Relaxed structures: P41212 Ti5Si4(001) on Fm-3m KH(110)

3 cells of Ti5Si4(001) on 6 of KH(110), with [100] along [1-1-2]; the film is strained by +3.1% and −2.8% in the plane and +0.0% along its normal. The learned potential PET-MAD placed the film on the substrate, for up to three pairs of terminations. DFT then relaxed up to 6 Å on each side of the interface, with the rest of the substrate held and the rest of the film rigid, and the same atoms of each slab alone.

The interface (60 H, 60 K, 48 Si and 60 Ti atoms), relaxed in r2SCAN+rVV10:
228
Lattice="3.9764 5.6235 0 -15.9056 11.247 0 0 0 44.8" pbc="T T F"
K -1.987 2.812 6.866
K 1.989 2.812 6.866
K -9.94 8.435 6.866
K -5.963 8.435 6.866
K -1.987 8.435 6.866
K -9.94 14.059 6.866
H -5.96 5.625 6.999
H -1.984 5.625 6.999
H 1.992 5.625 6.999
H -13.913 11.248 6.999
H -9.937 11.248 6.999
H -5.96 11.248 6.999
H -0.006 2.812 8.739
H -7.959 8.435 8.739
H -3.983 8.435 8.739
H -0.006 8.435 8.739
H -11.935 14.059 8.739
H -7.959 14.059 8.739
K -7.943 5.63 8.828
K -3.966 5.63 8.828
K 0.01 5.63 8.828
K -15.895 11.253 8.828
K -11.919 11.253 8.828
K -7.943 11.253 8.828
K -2.002 2.811 10.802
K 1.974 2.811 10.802
K -9.955 8.435 10.802
K -5.979 8.435 10.802
K -2.002 8.435 10.802
K -9.955 14.058 10.802
H -5.964 5.623 10.861
H -1.988 5.623 10.861
H 1.988 5.623 10.861
H -13.917 11.247 10.861
H -9.941 11.247 10.861
H -5.964 11.247 10.861
K 0 0 12.793
H -3.976 2.812 12.793
H 0 2.812 12.793
K -7.953 5.624 12.793
K -3.976 5.623 12.793
K 0 5.623 12.793
H -11.929 8.435 12.793
H -7.953 8.435 12.793
H -3.976 8.435 12.793
K -11.929 11.247 12.793
K -7.953 11.247 12.793
H -11.929 14.059 12.793
K -1.988 2.812 14.781
K 1.988 2.812 14.781
H -5.965 5.623 14.781
H -1.988 5.623 14.781
H 1.988 5.623 14.781
K -9.941 8.435 14.781
K -5.965 8.435 14.781
K -1.988 8.435 14.781
H -13.917 11.247 14.781
H -9.941 11.247 14.781
H -5.965 11.247 14.781
K -9.941 14.059 14.781
K 0 0 16.769
H -3.976 2.812 16.769
H 0 2.812 16.769
K -7.953 5.623 16.769
K -3.976 5.623 16.769
K 0 5.623 16.769
H -11.929 8.435 16.769
H -7.953 8.435 16.769
H -3.976 8.435 16.769
K -11.929 11.247 16.769
K -7.953 11.247 16.769
H -11.929 14.059 16.769
K -1.988 2.812 18.757
K 1.988 2.812 18.757
H -5.965 5.623 18.757
H -1.988 5.623 18.757
H 1.988 5.623 18.757
K -9.941 8.435 18.757
K -5.965 8.435 18.757
K -1.988 8.435 18.757
H -13.917 11.247 18.757
H -9.941 11.247 18.757
H -5.965 11.247 18.757
K -9.941 14.059 18.757
H -3.948 8.487 20.403
K 0.017 0.114 20.592
K -0.035 5.61 20.608
H 0.031 8.395 20.663
K -3.935 11.108 20.684
K -11.858 11.269 20.653
H 0.071 2.832 20.804
H -11.809 14.11 20.793
K -4.132 5.795 20.94
K -8.038 11.183 20.85
H -11.882 8.412 20.959
H -8.172 8.369 21.178
K -1.98 8.076 22.415
H -13.896 11.607 22.379
K 2.116 3.128 22.496
H 2.06 5.719 22.47
H -1.817 5.366 22.566
H -6.22 5.124 22.693
K -2.234 2.796 22.758
H -9.981 11.364 22.765
K -9.833 14.459 22.824
H -4.275 7.481 23.293
K -10.176 8.431 23.408
K -6.716 7.67 23.571
K 0.068 0.682 24.237
K -12.115 12.124 24.161
K 0.322 5.228 24.494
H -6.063 11.59 24.477
K -3.86 5.37 24.575
H -0.334 8.006 24.573
K -3.838 9.592 24.57
H -11.656 14.955 24.579
H -0.858 2.926 25.138
K -8.776 11.307 25.248
H -13.196 10.002 25.444
H -7.821 6.317 25.585
Ti -5.569 11.645 26.409
Ti -10.929 15.228 26.416
Ti -0.428 7.881 26.493
Ti -1.334 2.826 27.01
Si -6.751 9.344 26.954
Si -1.519 5.645 27.093
Ti -6.721 6.591 27.109
Ti -12.1 10.233 27.062
Si -12.085 13.035 27.106
Si 3.22 5.818 27.304
Si -7.359 13.365 27.317
Si -2.087 9.648 27.396
Ti -3.736 4.73 27.924
Ti -9.02 8.521 27.85
Ti -14.359 12.227 27.863
Ti 0.856 5.683 28.034
Ti -4.462 9.428 28.047
Ti -9.738 13.167 28.052
Si 0.644 3.235 28.572
Si -4.641 6.991 28.59
Si -10.003 10.726 28.574
Si -3.147 2.473 28.719
Si -8.507 6.241 28.746
Si -13.828 9.963 28.746
Ti -1.877 7.564 29.03
Ti -7.18 11.296 28.973
Ti -12.497 15.01 28.983
Ti -6.74 8.248 29.444
Ti -1.436 4.486 29.463
Ti -12.069 11.957 29.476
Ti -0.997 1.468 29.895
Ti -6.311 5.249 29.917
Ti -11.61 8.976 29.902
Si -8.835 9.479 30.23
Si -14.149 13.215 30.24
Si -3.527 5.731 30.262
Si 0.203 6.522 30.424
Si -5.111 10.279 30.424
Si -10.416 14.009 30.429
Ti -3.7 3.354 31.037
Ti 0.9 4.227 30.956
Ti -9.006 7.112 31.047
Ti -4.403 7.987 30.965
Ti -14.311 10.847 31.05
Ti -9.707 11.722 30.958
Si 3.182 5.102 31.556
Si -2.114 8.866 31.559
Si -7.421 12.601 31.553
Si -1.296 3.304 31.742
Si -6.599 7.069 31.744
Si -11.904 10.797 31.751
Ti -1.705 6.069 32.128
Ti -7.007 9.818 32.128
Ti -12.309 13.567 32.128
Ti 0.574 1.732 32.523
Ti -4.728 5.481 32.523
Ti -10.03 9.23 32.523
Ti 1.526 6.765 32.909
Ti -3.776 10.514 32.909
Ti -9.078 14.263 32.909
Si 1.918 3.955 33.269
Si -3.384 7.704 33.269
Si -8.686 11.453 33.269
Si -2.857 3.887 33.468
Si -8.159 7.636 33.468
Si -13.461 11.385 33.468
Ti -0.436 3.977 34.048
Ti -5.738 7.726 34.048
Ti -1.13 8.676 33.98
Ti -11.04 11.475 34.048
Ti -6.432 12.425 33.98
Ti -11.734 16.174 33.98
Si -0.373 6.374 34.62
Si -5.675 10.123 34.62
Si -10.977 13.872 34.62
Si -0.638 1.505 34.78
Si -5.94 5.254 34.78
Si -11.242 9.003 34.78
Ti -3.119 5.88 35.091
Ti -8.421 9.629 35.091
Ti -13.723 13.378 35.091
Ti 1.732 5.127 35.533
Ti -3.57 8.876 35.533
Ti -8.872 12.624 35.533
Ti -2.696 2.555 36.054
Ti -7.997 6.304 36.054
Ti -13.299 10.053 36.054
Si -1.393 7.673 36.325
Si -6.695 11.422 36.325
Si -11.997 15.171 36.325
Si 0.023 3.116 36.402
Si -5.279 6.865 36.402
Si -10.581 10.614 36.402
Ti -0.653 5.398 37.047
Ti -5.955 9.147 37.047
Ti -11.257 12.896 37.047
Ti -0.056 0.656 37.107
Ti -5.358 4.405 37.107
Ti -10.66 8.155 37.107
Si -2.96 4.714 37.56
Si -8.262 8.463 37.56
Si -13.564 12.212 37.56
Ti 1.995 3.503 37.856
Ti -3.307 7.252 37.856
Ti -8.609 11.001 37.856
Si 1.585 6.075 37.953
Si -3.717 9.824 37.953
Si -9.019 13.573 37.953

The strained slab of P41212 Ti5Si4(001) alone (48 Si and 60 Ti atoms), relaxed in r2SCAN+rVV10:
108
Lattice="3.9764 5.6235 0 -15.9056 11.247 0 0 0 25.6" pbc="T T F"
Ti -0.407 7.808 7.086
Ti -5.71 11.557 7.086
Ti -11.011 15.306 7.086
Si -1.498 5.543 7.528
Si -6.8 9.292 7.527
Si -12.102 13.042 7.528
Ti -1.31 2.83 7.699
Ti -6.612 6.578 7.699
Ti -11.914 10.328 7.699
Si 3.207 5.886 7.831
Si -2.095 9.634 7.832
Si -7.397 13.384 7.832
Ti -3.738 4.732 8.393
Ti -9.04 8.481 8.393
Ti -14.342 12.23 8.394
Ti 0.844 5.673 8.535
Ti -4.458 9.422 8.535
Ti -9.76 13.171 8.535
Si 0.701 3.246 9.139
Si -4.601 6.995 9.139
Si -9.903 10.744 9.139
Si -3.18 2.473 9.272
Si -8.482 6.221 9.272
Si -13.783 9.97 9.273
Ti -1.863 7.543 9.503
Ti -7.165 11.292 9.503
Ti -12.467 15.041 9.503
Ti -1.427 4.469 9.984
Ti -6.729 8.218 9.984
Ti -12.03 11.967 9.984
Ti -0.995 1.483 10.433
Ti -6.297 5.232 10.433
Ti -11.599 8.981 10.433
Si -3.511 5.709 10.782
Si -8.813 9.458 10.782
Si -14.115 13.207 10.782
Si 0.21 6.507 10.953
Si -5.092 10.256 10.953
Si -10.394 14.005 10.953
Ti 0.914 4.219 11.505
Ti -4.388 7.968 11.505
Ti -9.69 11.717 11.505
Ti -3.692 3.339 11.585
Ti -8.994 7.088 11.585
Ti -14.296 10.837 11.585
Si 3.197 5.11 12.094
Si -2.105 8.858 12.094
Si -7.407 12.607 12.094
Si -1.284 3.302 12.281
Si -6.586 7.051 12.281
Si -11.888 10.8 12.281
Ti -1.689 6.06 12.664
Ti -6.991 9.809 12.664
Ti -12.293 13.558 12.664
Ti 0.59 1.724 13.059
Ti -4.712 5.473 13.059
Ti -10.014 9.222 13.059
Ti 1.542 6.757 13.445
Ti -3.76 10.506 13.445
Ti -9.062 14.255 13.445
Si 1.934 3.946 13.805
Si -3.368 7.695 13.805
Si -8.669 11.444 13.805
Si -2.841 3.878 14.005
Si -8.143 7.627 14.005
Si -13.444 11.376 14.005
Ti -1.114 8.668 14.517
Ti -6.416 12.417 14.517
Ti -11.718 16.166 14.517
Ti -0.42 3.969 14.584
Ti -5.721 7.718 14.584
Ti -11.023 11.467 14.584
Si -0.357 6.366 15.156
Si -5.659 10.115 15.156
Si -10.96 13.864 15.156
Si -0.621 1.496 15.316
Si -5.923 5.245 15.316
Si -11.225 8.994 15.316
Ti -3.103 5.871 15.627
Ti -8.405 9.62 15.627
Ti -13.707 13.369 15.627
Ti 1.748 5.118 16.069
Ti -3.554 8.867 16.069
Ti -8.856 12.616 16.069
Ti -2.679 2.547 16.59
Ti -7.981 6.296 16.59
Ti -13.283 10.045 16.59
Si 0.039 3.107 16.938
Si -5.263 6.856 16.938
Si -1.377 7.665 16.86
Si -10.565 10.605 16.938
Si -6.678 11.414 16.86
Si -11.98 15.163 16.86
Ti -0.04 0.648 17.643
Ti -5.342 4.397 17.643
Ti -0.636 5.389 17.583
Ti -10.644 8.146 17.643
Ti -5.938 9.138 17.583
Ti -11.24 12.887 17.583
Si -2.944 4.705 18.096
Si -8.246 8.454 18.096
Si -13.548 12.203 18.096
Ti 2.011 3.495 18.392
Ti -3.29 7.244 18.392
Ti -8.592 10.993 18.392
Si 1.601 6.066 18.489
Si -3.7 9.816 18.489
Si -9.002 13.565 18.489

The interface (60 H, 60 K, 48 Si and 60 Ti atoms), relaxed in r2SCAN+rVV10:
228
Lattice="3.9764 5.6235 0 -15.9056 11.247 0 0 0 44.8" pbc="T T F"
K -1.987 2.812 6.994
K 1.989 2.812 6.994
K -9.94 8.435 6.994
K -5.963 8.435 6.994
K -1.987 8.435 6.994
K -9.94 14.059 6.994
H -5.96 5.625 7.127
H -1.984 5.625 7.127
H 1.992 5.625 7.127
H -13.913 11.248 7.127
H -9.937 11.248 7.127
H -5.96 11.248 7.127
H -0.006 2.812 8.866
H -7.959 8.435 8.866
H -3.983 8.435 8.866
H -0.006 8.435 8.866
H -11.935 14.059 8.866
H -7.959 14.059 8.866
K -7.943 5.63 8.955
K -3.966 5.63 8.955
K 0.01 5.63 8.955
K -15.895 11.253 8.955
K -11.919 11.253 8.955
K -7.943 11.253 8.955
K -2.002 2.811 10.93
K 1.974 2.811 10.93
K -9.955 8.435 10.93
K -5.979 8.435 10.93
K -2.002 8.435 10.93
K -9.955 14.058 10.93
H -5.964 5.623 10.988
H -1.988 5.623 10.988
H 1.988 5.623 10.988
H -13.917 11.247 10.988
H -9.941 11.247 10.988
H -5.964 11.247 10.988
K 0 0 12.92
H -3.976 2.812 12.92
H 0 2.812 12.92
K -7.953 5.624 12.92
K -3.976 5.623 12.92
K 0 5.623 12.92
H -11.929 8.435 12.92
H -7.953 8.435 12.92
H -3.976 8.435 12.92
K -11.929 11.247 12.92
K -7.953 11.247 12.92
H -11.929 14.059 12.92
K -1.988 2.812 14.908
K 1.988 2.812 14.908
H -5.965 5.623 14.908
H -1.988 5.623 14.908
H 1.988 5.623 14.908
K -9.941 8.435 14.908
K -5.965 8.435 14.908
K -1.988 8.435 14.908
H -13.917 11.247 14.908
H -9.941 11.247 14.908
H -5.965 11.247 14.908
K -9.941 14.059 14.908
K 0 0 16.896
H -3.976 2.812 16.896
H 0 2.812 16.896
K -7.953 5.623 16.896
K -3.976 5.623 16.896
K 0 5.623 16.896
H -11.929 8.435 16.896
H -7.953 8.435 16.896
H -3.976 8.435 16.896
K -11.929 11.247 16.896
K -7.953 11.247 16.896
H -11.929 14.059 16.896
K -1.988 2.812 18.884
K 1.988 2.812 18.884
H -5.965 5.623 18.884
H -1.988 5.623 18.884
H 1.988 5.623 18.884
K -9.941 8.435 18.884
K -5.965 8.435 18.884
K -1.988 8.435 18.884
H -13.917 11.247 18.884
H -9.941 11.247 18.884
H -5.965 11.247 18.884
K -9.941 14.059 18.884
K -0.076 5.722 20.727
K 0.1 0.247 20.772
K -3.983 5.619 20.784
K -8.132 10.93 20.78
K -4.093 11.024 20.813
K -11.721 11.45 20.849
H -3.986 2.834 20.86
H 0.049 2.969 20.949
H -3.996 8.336 20.921
H -11.919 8.61 20.891
H -11.733 14.342 20.881
H -8.396 8.086 21.162
H 1.914 5.934 22.39
K 2.242 3.441 22.524
H -5.91 5.32 22.495
H -13.591 11.882 22.582
H -6.613 10.352 22.708
K -2.029 2.828 22.818
H -1.973 5.604 22.775
H -9.694 11.913 22.768
K -1.994 8.405 22.865
K -9.691 14.8 22.867
K -6.894 12.927 23.117
K -6.742 7.528 23.299
K -8.991 9.801 24.518
K -4.991 9.933 24.496
K 0.092 5.591 24.592
K -14.919 12.579 24.63
K -11.466 12.654 24.629
K -3.902 5.462 24.721
H -8.887 7.085 24.849
H 2.024 3.729 25.11
H -0.968 8.425 25.494
H -11.442 15.805 25.47
H -4.274 7.77 25.972
Si -12.064 8.993 26.061
Si -1.614 1.538 26.175
Si -6.725 5.32 26.206
H -9.742 11.518 26.158
Ti 2.881 4.468 26.663
Ti -8.806 6.856 26.763
Ti -2.524 8.323 26.79
Ti -3.642 2.965 26.942
Ti -14.173 10.383 26.923
Ti -8.054 12.107 26.878
Ti -5.678 7.41 27.46
Si -6.183 10.405 27.487
Ti -0.595 3.567 27.593
Si -0.875 6.482 27.619
Ti -11.022 11.089 27.552
Si -11.42 13.96 27.662
Si 0.034 0.973 27.797
Si -10.542 8.497 27.827
Si -5.274 4.775 27.932
Ti -3.019 5.556 28.427
Ti -8.296 9.363 28.382
Ti -13.615 13.033 28.372
Ti 1.531 6.501 28.509
Ti -3.796 10.307 28.474
Ti -9.014 14.021 28.543
Si 1.504 4.089 28.957
Si -3.781 7.89 29.045
Si -7.646 7.102 29.133
Si -9.127 11.618 29.132
Si -2.422 3.3 29.217
Si -12.965 10.812 29.19
Ti -1.143 8.398 29.568
Ti -6.449 12.173 29.566
Ti -11.737 15.902 29.558
Ti -0.673 5.278 29.927
Ti -5.955 9.088 29.893
Ti -11.279 12.797 29.959
Ti -0.216 2.288 30.331
Ti -5.521 6.069 30.357
Ti -10.81 9.791 30.368
Si -2.751 6.574 30.746
Si -13.366 14.063 30.714
Si -8.03 10.324 30.75
Si 0.969 7.352 30.924
Si -4.334 11.133 30.879
Si -9.626 14.868 30.922
Ti 1.692 5.067 31.427
Ti -2.925 4.19 31.516
Ti -8.222 7.948 31.48
Ti -3.625 8.845 31.454
Ti -13.526 11.693 31.497
Ti -8.923 12.583 31.48
Si -0.009 0.339 32.058
Si -5.311 4.087 32.058
Si -10.613 7.836 32.058
Si -0.51 4.144 32.234
Si -5.812 7.893 32.234
Si -11.114 11.642 32.234
Ti -0.928 6.919 32.611
Ti -6.23 10.668 32.611
Ti -11.532 14.417 32.611
Ti 1.355 2.585 32.999
Ti -3.946 6.334 32.999
Ti -9.248 10.083 32.999
Ti -1.683 1.983 33.395
Ti -6.984 5.732 33.395
Ti -12.286 9.481 33.395
Si 2.687 4.822 33.761
Si -2.615 8.571 33.761
Si -7.917 12.32 33.761
Si -2.085 4.72 33.924
Si -7.387 8.469 33.924
Si -12.689 12.218 33.924
Ti -4.342 3.893 34.481
Ti -9.644 7.642 34.481
Ti -14.946 11.391 34.481
Ti 0.342 4.811 34.567
Ti -4.96 8.56 34.567
Ti -10.261 12.309 34.567
Si 0.404 7.22 35.123
Si -4.898 10.969 35.123
Si -10.2 14.718 35.123
Si 0.144 2.358 35.276
Si -5.158 6.107 35.276
Si -10.46 9.856 35.276
Ti -2.324 6.711 35.509
Ti -7.626 10.46 35.509
Ti -12.928 14.209 35.509
Ti 2.495 6.015 36.069
Ti -2.807 9.764 36.069
Ti -8.108 13.513 36.069
Ti -1.974 3.432 36.337
Ti -7.276 7.181 36.337
Ti -12.578 10.93 36.337
Si -0.72 8.448 36.873
Si -6.022 12.197 36.873
Si -11.324 15.946 36.873
Si 0.947 3.911 36.968
Si -4.355 7.66 36.968
Si -9.656 11.409 36.968
Ti 0.715 1.442 37.54
Ti -4.586 5.191 37.54
Ti 0.092 6.161 37.472
Ti -9.888 8.94 37.54
Ti -5.21 9.91 37.472
Ti -10.512 13.659 37.472
Si -2.22 5.53 37.846
Si -7.521 9.279 37.846
Si -12.823 13.028 37.846

The strained slab of P41212 Ti5Si4(001) alone (48 Si and 60 Ti atoms), relaxed in r2SCAN+rVV10:
108
Lattice="3.9764 5.6235 0 -15.9056 11.247 0 0 0 25.6" pbc="T T F"
Si -1.469 1.401 6.956
Si -6.77 5.15 6.956
Si -12.072 8.899 6.956
Ti 2.796 4.531 7.644
Ti -2.506 8.28 7.644
Ti -7.808 12.029 7.644
Ti -3.493 3.026 7.693
Ti -8.795 6.775 7.693
Ti -14.097 10.524 7.693
Si -0.791 6.513 8.323
Si -6.093 10.262 8.323
Si -11.395 14.011 8.322
Ti -0.549 3.547 8.39
Ti -5.851 7.296 8.39
Ti -11.153 11.045 8.39
Si 0.07 0.967 8.684
Si -5.232 4.716 8.684
Si -10.534 8.465 8.684
Ti -2.973 5.577 9.181
Ti -8.275 9.326 9.181
Ti -13.577 13.075 9.181
Ti 1.571 6.511 9.344
Ti -3.731 10.26 9.344
Ti -9.032 14.009 9.344
Si 1.486 4.095 9.837
Si -3.815 7.844 9.837
Si -9.117 11.592 9.837
Si -2.406 3.316 10.01
Si -7.708 7.065 10.01
Si -13.01 10.814 10.01
Ti -1.133 8.373 10.379
Ti -6.435 12.122 10.379
Ti -11.737 15.871 10.379
Ti -0.66 5.296 10.722
Ti -5.962 9.045 10.722
Ti -11.264 12.794 10.722
Ti -0.213 2.292 11.163
Ti -5.515 6.041 11.163
Ti -10.817 9.79 11.163
Si -2.745 6.553 11.541
Si -8.047 10.302 11.541
Si -13.349 14.051 11.541
Si 0.978 7.352 11.732
Si -4.324 11.101 11.732
Si -9.626 14.851 11.732
Ti -2.925 4.182 12.319
Ti 1.684 5.062 12.258
Ti -8.227 7.931 12.319
Ti -3.618 8.811 12.258
Ti -13.529 11.68 12.319
Ti -8.92 12.56 12.258
Si -0.011 0.325 12.866
Si -5.313 4.074 12.866
Si -10.615 7.823 12.866
Si -0.511 4.131 13.042
Si -5.813 7.88 13.042
Si -11.115 11.629 13.042
Ti -0.929 6.905 13.419
Ti -6.231 10.655 13.419
Ti -11.533 14.403 13.419
Ti 1.354 2.572 13.807
Ti -3.948 6.321 13.807
Ti -9.25 10.07 13.807
Ti -1.684 1.97 14.203
Ti -6.986 5.719 14.203
Ti -12.288 9.468 14.203
Si 2.685 4.809 14.569
Si -2.617 8.558 14.569
Si -7.919 12.307 14.569
Si -2.087 4.707 14.732
Si -7.389 8.456 14.732
Si -12.691 12.205 14.732
Ti -4.343 3.879 15.289
Ti -9.645 7.628 15.289
Ti -14.947 11.377 15.289
Ti 0.341 4.798 15.375
Ti -4.961 8.547 15.375
Ti -10.263 12.296 15.375
Si 0.402 7.207 15.931
Si -4.9 10.956 15.931
Si -10.201 14.705 15.931
Si 0.142 2.345 16.084
Si -5.16 6.094 16.084
Si -10.461 9.843 16.084
Ti -2.326 6.698 16.317
Ti -7.628 10.447 16.317
Ti -12.929 14.196 16.317
Ti 2.494 6.002 16.877
Ti -2.808 9.751 16.877
Ti -8.11 13.5 16.877
Ti -1.975 3.419 17.145
Ti -7.277 7.168 17.145
Ti -12.579 10.917 17.145
Si -0.721 8.434 17.681
Si -6.023 12.184 17.681
Si -11.325 15.932 17.681
Si 0.946 3.897 17.777
Si -4.356 7.646 17.777
Si -9.658 11.395 17.777
Ti 0.714 1.429 18.348
Ti -4.588 5.178 18.348
Ti 0.09 6.148 18.28
Ti -9.89 8.927 18.348
Ti -5.212 9.897 18.28
Ti -10.513 13.646 18.28
Si -2.221 5.517 18.654
Si -7.523 9.266 18.654
Si -12.825 13.015 18.654

The interface (60 H, 60 K, 48 Si and 60 Ti atoms), relaxed in r2SCAN+rVV10:
228
Lattice="3.9764 5.6235 0 -15.9056 11.247 0 0 0 44.8" pbc="T T F"
K -1.987 2.812 6.622
K 1.989 2.812 6.622
K -9.94 8.435 6.622
K -5.963 8.435 6.622
K -1.987 8.435 6.622
K -9.94 14.059 6.622
H -5.96 5.625 6.755
H -1.984 5.625 6.755
H 1.992 5.625 6.755
H -13.913 11.248 6.755
H -9.937 11.248 6.755
H -5.96 11.248 6.755
H -0.006 2.812 8.495
H -7.959 8.435 8.495
H -3.983 8.435 8.495
H -0.006 8.435 8.495
H -11.935 14.059 8.495
H -7.959 14.059 8.495
K -7.943 5.63 8.584
K -3.966 5.63 8.584
K 0.01 5.63 8.584
K -15.895 11.253 8.584
K -11.919 11.253 8.584
K -7.943 11.253 8.584
K -2.002 2.811 10.558
K 1.974 2.811 10.558
H -5.964 5.623 10.616
H -1.988 5.623 10.616
H 1.988 5.623 10.616
K -9.955 8.435 10.558
K -5.979 8.435 10.558
K -2.002 8.435 10.558
H -13.917 11.247 10.616
H -9.941 11.247 10.616
H -5.964 11.247 10.616
K -9.955 14.058 10.558
K 0 0 12.548
H -3.976 2.812 12.548
H 0 2.812 12.548
K -7.953 5.624 12.548
K -3.976 5.623 12.548
K 0 5.623 12.548
H -11.929 8.435 12.548
H -7.953 8.435 12.548
H -3.976 8.435 12.548
K -11.929 11.247 12.548
K -7.953 11.247 12.548
H -11.929 14.059 12.548
K -1.988 2.812 14.536
K 1.988 2.812 14.536
H -5.965 5.623 14.536
H -1.988 5.623 14.536
H 1.988 5.623 14.536
K -9.941 8.435 14.536
K -5.965 8.435 14.536
K -1.988 8.435 14.536
H -13.917 11.247 14.536
H -9.941 11.247 14.536
H -5.965 11.247 14.536
K -9.941 14.059 14.536
K 0 0 16.524
H -3.976 2.812 16.524
H 0 2.812 16.524
K -7.953 5.623 16.524
K -3.976 5.623 16.524
K 0 5.623 16.524
H -11.929 8.435 16.524
H -7.953 8.435 16.524
H -3.976 8.435 16.524
K -11.929 11.247 16.524
K -7.953 11.247 16.524
H -11.929 14.059 16.524
K -1.988 2.812 18.513
K 1.988 2.812 18.513
H -5.965 5.623 18.513
H -1.988 5.623 18.513
H 1.988 5.623 18.513
K -9.941 8.435 18.513
K -5.965 8.435 18.513
K -1.988 8.435 18.513
H -13.917 11.247 18.513
H -9.941 11.247 18.513
H -5.965 11.247 18.513
K -9.941 14.059 18.513
H -0.002 2.712 20.346
K -3.97 5.613 20.34
H -3.996 8.405 20.353
H -0.033 8.385 20.381
K -4.013 11.206 20.433
K -0.011 5.452 20.461
K -11.806 11.285 20.547
K -0.018 0.025 20.618
H -8.036 8.494 20.565
K -7.92 11.343 20.558
H -11.81 14.071 20.64
H -11.82 8.511 20.723
H -6.005 5.535 22.195
K -2.195 2.619 22.293
H -1.952 5.437 22.294
K -5.983 8.406 22.287
H 1.825 5.355 22.423
K -1.82 8.244 22.358
H -5.997 11.247 22.453
K -14.021 13.866 22.478
K -9.86 14.296 22.535
H -13.534 11.221 22.589
K -9.684 8.579 22.797
H -9.7 11.523 22.755
H -0.229 2.254 23.625
H -3.929 8.246 23.61
K -4.01 5.784 23.838
K -3.802 10.641 24.147
K 3.11 5.687 24.684
K -0.544 4.459 24.792
K -11.469 11.775 24.806
K -7.572 11.837 24.764
H -3.385 3.383 24.896
H -9.022 7.08 24.976
H -11.419 14.96 26.033
H -12.484 9.9 26.102
Si -14.464 13.257 26.634
Si -9.218 9.759 26.727
Ti -3.55 3.446 26.781
Ti -8.814 7.199 26.812
Si -3.925 6.038 26.872
Ti -14.104 10.548 26.875
Si 0.812 6.518 27.228
Si -4.511 10.266 27.278
Si -9.724 13.718 27.477
Ti -11.494 9.132 27.612
Ti -12.166 13.783 27.582
Ti -0.816 1.572 27.717
Ti -1.596 6.185 27.717
Ti -6.907 9.887 27.697
Ti -6.145 5.289 27.753
Si -6.795 12.396 28.329
Si -1.638 3.813 28.446
Si -1.486 8.633 28.388
Si -12.139 16.169 28.428
Si -6.928 7.545 28.482
Si -12.252 11.36 28.477
Ti 1.028 4.335 28.725
Ti -4.265 8.075 28.751
Ti -9.604 11.658 28.775
Ti -9.108 8.781 29.233
Ti -14.419 12.519 29.223
Ti -3.799 5.019 29.277
Ti 0.65 7.67 29.725
Ti -4.672 11.438 29.736
Ti -9.978 15.18 29.7
Si -2.196 7.04 30.019
Si -7.472 10.785 29.993
Si -12.815 14.529 29.984
Si -0.602 2.534 30.148
Si -5.908 6.278 30.183
Si -11.241 10.004 30.152
Ti -2.003 9.504 30.742
Ti -7.316 13.229 30.726
Ti -1.383 4.823 30.809
Ti 3.292 5.758 30.752
Ti -6.687 8.571 30.819
Ti -11.996 12.313 30.816
Si 0.866 5.67 31.316
Si -4.431 9.42 31.317
Si -9.74 13.165 31.325
Si -3.622 3.861 31.539
Si -8.935 7.631 31.532
Si -14.234 11.373 31.526
Ti 1.276 2.933 31.874
Ti -4.029 6.677 31.888
Ti -9.332 10.422 31.866
Ti -1.01 7.271 32.284
Ti -6.312 11.02 32.284
Ti -11.614 14.769 32.284
Ti -1.958 2.207 32.679
Ti -7.26 5.956 32.679
Ti -12.562 9.705 32.679
Si 2.429 5.086 33.054
Si -2.873 8.835 33.054
Si -8.175 12.584 33.054
Si -2.367 5.015 33.243
Si -7.669 8.764 33.243
Si -12.971 12.513 33.243
Ti 0.018 5.131 33.743
Ti -5.284 8.88 33.743
Ti -10.585 12.629 33.743
Ti -4.656 4.131 33.825
Ti -9.958 7.88 33.825
Ti -15.26 11.629 33.825
Si -0.055 2.67 34.37
Si -5.357 6.419 34.37
Si -10.659 10.168 34.37
Si 0.19 7.494 34.555
Si -5.112 11.243 34.555
Si -10.414 14.992 34.555
Ti -2.573 7.004 34.902
Ti -7.875 10.753 34.902
Ti -13.176 14.502 34.902
Ti 2.279 6.269 35.334
Ti -3.023 10.018 35.334
Ti -8.325 13.767 35.334
Ti -2.129 3.7 35.794
Ti -7.43 7.449 35.794
Ti -12.732 11.198 35.794
Si 0.552 4.269 36.05
Si -4.75 8.018 36.05
Si -10.052 11.767 36.05
Si -0.909 8.784 36.2
Si -6.211 12.533 36.2
Si -11.513 16.282 36.2
Ti 0.557 1.839 36.776
Ti -4.745 5.588 36.776
Ti -10.047 9.337 36.776
Ti -0.055 6.511 36.932
Ti -5.357 10.26 36.932
Ti -10.659 14.009 36.932
Si -2.367 5.788 37.452
Si -7.669 9.537 37.452
Si -12.971 13.286 37.452
Ti 2.39 4.61 37.663
Ti -2.912 8.359 37.663
Ti -8.214 12.108 37.663
Si -1.761 1.71 37.762
Si -7.062 5.459 37.762
Si -12.364 9.208 37.762
Ti -0.653 3.997 38.227
Ti -5.955 7.746 38.227
Ti -11.256 11.495 38.227
